Relaxed surfaces of LaLuB2O6 (P21/c)

Miller indices refer to the conventional cell with roughly a = 11.6 Å, b = 6.7 Å, c = 9.7 Å, beta = 113.0°. A slab's termination, or an adsorbate's site, needn't be the most stable one. Unless it was free, the lattice is the bulk crystal's, which may come from another functional.

A (010) slab (24 B, 12 La, 12 Lu and 72 O atoms), relaxed in r2SCAN:
120
Lattice="9.6958 0 0 -4.4925 10.6298 0 0 0 28.5971" pbc="T T F"
O 0.196 2.199 8.078
O -1.259 5.824 8.238
O 2.593 3.137 8.292
B -0.255 6.733 8.287
O -0.598 8.138 8.272
O -2.688 9.303 8.34
B -1.343 9.368 8.334
O 1.058 6.559 8.489
O -0.516 10.425 8.515
B 1.338 2.656 8.812
O 3.321 9.034 8.799
O 4.266 6.732 8.896
La -1.427 3.584 9.171
La 5.085 10.584 9.15
La 6.516 7.039 9.265
Lu 3.911 1.794 9.43
Lu 2.635 5.291 9.397
Lu 1.248 8.891 9.443
O 1.726 1.479 9.742
O 0.838 3.797 9.705
B 3.804 7.924 9.653
O 6.041 2.573 10.04
O 5.941 0.233 10.384
O 8.14 1.406 10.391
O 4.201 4.003 10.362
O 6.508 4.932 10.36
O 2.68 7.478 10.48
O 4.968 8.46 10.498
B 6.728 1.382 10.715
B 5.592 3.876 10.709
B 1.754 1.367 11.215
B 0.714 3.914 11.181
O 0.088 8.451 11.302
O -2.202 7.441 11.447
O 3.201 1.346 11.517
O -0.679 4.1 11.523
O 1.681 4.948 11.514
O 0.912 0.271 11.653
O 1.154 2.613 11.833
B -1.016 7.963 12.11
O 6.693 1.552 12.211
O 5.708 3.77 12.21
Lu 5.905 8.855 12.511
Lu 7.44 5.327 12.583
La 1.86 7.06 12.6
La 0.372 10.619 12.64
Lu 8.958 1.702 12.683
La 3.329 3.568 12.725
O -0.512 6.848 12.995
O -1.501 9.087 12.985
B 6.216 2.665 13.083
O 3.997 8.039 13.48
O 5.817 6.56 13.639
O 7.406 3.185 13.706
O 4.14 10.369 13.682
O 3.509 5.672 13.796
O 1.907 9.248 13.807
O 5.122 2.174 13.922
B 4.452 6.726 14.086
B 3.322 9.241 14.108
B -0.396 6.726 14.511
B -1.526 9.241 14.489
O 0.274 2.174 14.675
O -1.339 5.672 14.801
O -2.94 9.248 14.79
O 2.558 3.185 14.891
O -0.708 10.369 14.915
O 0.969 6.56 14.958
O -0.851 8.039 15.117
B 1.368 2.665 15.514
O 4.336 6.848 15.603
O 3.347 9.087 15.612
Lu 4.11 1.702 15.914
La 8.177 3.568 15.872
Lu 2.592 5.327 16.014
La 6.708 7.06 15.997
La -4.475 10.619 15.957
Lu 1.057 8.855 16.087
O 1.845 1.552 16.386
O 0.86 3.77 16.387
B 3.832 7.963 16.487
O 6.002 2.613 16.764
O 5.76 0.271 16.944
O 8.049 1.346 17.08
O 4.169 4.1 17.074
O 6.528 4.948 17.083
O 2.646 7.441 17.15
O 4.936 8.451 17.295
B 6.602 1.367 17.382
B 5.562 3.914 17.416
B 1.88 1.382 17.882
B 0.745 3.876 17.888
O -2.168 7.478 18.117
O 0.12 8.46 18.099
O 1.093 0.233 18.213
O 3.293 1.406 18.206
O -0.647 4.003 18.235
O 1.66 4.932 18.237
O 1.193 2.573 18.557
O 6.574 1.479 18.855
O 5.686 3.797 18.892
B -1.043 7.924 18.944
Lu 8.759 1.794 19.167
Lu -2.213 5.291 19.2
Lu -3.6 8.891 19.154
La 1.668 7.039 19.333
La 3.42 3.584 19.426
La 0.237 10.584 19.447
O -0.582 6.732 19.701
B 6.186 2.656 19.785
O -1.527 9.034 19.798
O 5.906 6.559 20.108
O 4.332 10.425 20.082
O 7.441 3.137 20.305
B 4.593 6.733 20.31
O 4.249 8.138 20.325
O 2.16 9.303 20.258
B 3.505 9.368 20.263
O 3.589 5.824 20.359
O 5.044 2.199 20.52

A (21-1) slab (36 B, 18 La, 18 Lu and 108 O atoms), relaxed in r2SCAN with the first 85 atoms held:
180
Lattice="11.7835 0 0 0.4757 13.5898 0 0 0 29.9837" pbc="T T F"
La 9.202 1.213 12.034
B 5.549 9.182 12.04
B 0.883 7.628 12.13
O 2.327 11.004 12.064
B 3.737 4.149 12.219
O 0.435 6.238 12.175
B 0.416 1.087 12.425
B 3.692 11.152 12.504
O 4.301 12.462 12.466
Lu 6.708 4.016 12.626
O 2.22 7.958 12.574
B 10.905 9.666 12.647
Lu 0.756 4.071 12.694
O 11.248 0.085 12.851
O 4.627 3.119 12.879
O 11.794 8.5 12.994
O 9.534 9.332 13.012
O 2.906 4.813 13.285
O 11.541 10.806 13.26
O 1.307 1.662 13.402
La 4.172 6.866 13.402
La 10.064 6.866 13.402
O 7.037 12.07 13.402
O 8.587 2.926 13.544
O 5.439 8.919 13.519
O 10.594 4.4 13.792
O 8.334 5.232 13.81
O 3.717 10.613 13.925
O 8.405 0.057 13.953
Lu 7.589 9.661 14.11
B 9.223 4.067 14.157
O 6.124 5.774 14.23
Lu 1.636 9.716 14.178
O 4.043 1.27 14.338
B 4.652 2.58 14.3
B 7.929 12.645 14.379
O 7.909 7.494 14.629
B 4.607 9.583 14.585
O 6.018 2.728 14.74
B 7.461 6.104 14.674
B 2.795 4.55 14.763
La 10.926 12.519 14.77
La 4.966 12.58 14.847
O 1.457 4.043 14.946
O 8.663 11.466 14.996
O 3.708 3.419 15.139
O 3.672 8.633 15.182
O 5.598 10.226 15.421
O 3.209 5.748 15.484
O 7.161 13.351 15.478
Lu 2.032 1.788 15.557
Lu 7.923 1.788 15.557
O 9.162 3.814 15.636
O 1.33 11.418 15.63
O 10.725 6.939 15.692
O 0.867 8.532 15.931
O 0.355 0.157 15.974
O 7.659 5.699 16.118
O 3.082 13.122 16.167
La 5.396 4.647 16.344
La 11.356 4.585 16.267
O 9.829 0.847 16.374
B 8.861 11.061 16.44
B 1.743 12.615 16.35
B 11.715 7.582 16.529
O 8.413 9.671 16.485
B 8.394 4.52 16.735
B 11.194 0.995 16.814
O 11.804 2.306 16.776
Lu 2.903 7.449 16.936
O 10.198 11.391 16.884
Lu 8.734 7.504 17.004
B 7.1 13.099 16.957
O 7.442 3.518 17.161
O 0.822 6.552 17.189
O 7.989 11.934 17.304
O 5.728 12.765 17.321
O 7.259 0.65 17.57
O 10.884 8.246 17.595
O 2.756 1.913 17.712
O 9.285 5.095 17.712
La 0.367 10.299 17.712
La 6.258 10.299 17.712
O 1.633 12.352 17.829
O 4.782 6.359 17.854
O 3.496 5.067 7.91
O 4.222 2.876 8.127
B 4.619 4.175 8.15
O 5.797 4.703 8.522
B 2.895 6.171 8.611
Lu 4.709 0.607 8.788
O 1.564 5.957 8.837
O 6.714 1.404 8.996
La 2.013 3.544 9.069
O 3.697 7.134 9.112
La 7.975 3.527 9.158
O 9.304 5.493 9.198
O 10.845 8.504 9.221
O 5.316 12.243 9.276
O 2.561 1.009 9.442
O 0.352 1.824 9.487
O 7.571 7.208 9.631
O 0.913 10.226 9.695
Lu 11.276 6.311 9.908
B 1.316 0.988 9.985
O 9.877 2.554 10.057
Lu 5.671 6.345 10.059
B 11.744 9.193 10.071
O 8.246 11.396 10.055
B 8.476 6.179 10.188
O 11.786 4.08 10.347
B 6.664 1.218 10.419
B 11.212 2.736 10.392
La 2.898 9.131 10.371
La 8.762 9.102 10.369
B 8.902 12.517 10.411
O 10.226 12.709 10.633
O 0.765 8.049 10.721
O 5.318 0.819 10.835
O 8.006 13.562 10.835
O 7.495 5.176 10.873
O 9.428 6.801 11.143
Lu 6.247 11.925 11.13
O 1.137 0.341 11.209
O 7.15 2.377 11.162
O 10.946 9.897 11.188
O 2.761 3.519 11.323
O 5.102 7.999 11.344
Lu 12.145 11.778 11.319
O 4.682 5.089 11.63
O 4.592 10.293 11.649
O 11.503 2.261 11.813
O 6.874 9.668 11.821
La 3.387 1.133 12.04
O 4.537 8.641 18.109
O 11.234 0.47 18.231
O 4.629 3.453 18.238
O 6.827 7.791 18.165
Lu 3.743 13.145 18.392
B 5.429 7.506 18.451
Lu 9.645 13.172 18.469
B 0.911 6.031 18.603
O 2.29 9.189 18.619
O 0.279 4.725 18.657
B 3.637 2.444 18.764
O 4.07 10.922 18.78
B 0.866 13.049 18.912
O 2.253 6.183 18.988
B 3.646 9.595 18.976
La 6.449 2.178 19.14
B 10.807 8.003 19.052
La 0.803 2.364 19.234
O 4.354 1.275 19.331
O 9.449 7.508 19.26
O 11.721 6.888 19.502
O 11.715 12.089 19.508
Lu 10.105 5.295 19.614
O 1.371 0.123 19.695
Lu 4.03 5.099 19.706
O 11.187 9.205 19.721
O 8.871 1.325 19.79
O 2.893 3.24 19.796
O 7.207 10.22 19.917
O 5.383 7.301 19.975
O 9.003 11.861 20.145
B 9.145 2.534 20.311
O 10.318 3.223 20.269
O 3.841 9.062 20.438
O 6.077 4.488 20.475
B 8.33 10.732 20.51
La 7.65 7.988 20.592
B 4.255 7.764 20.669
O 7.974 3.189 20.824
B 7.393 4.495 20.757
O 8.24 5.571 20.841
La 1.535 8.33 20.893
Lu 10.923 10.813 21.061
O 3.566 6.869 21.384
O 8.933 9.895 21.465
O 0.653 9.87 22.066
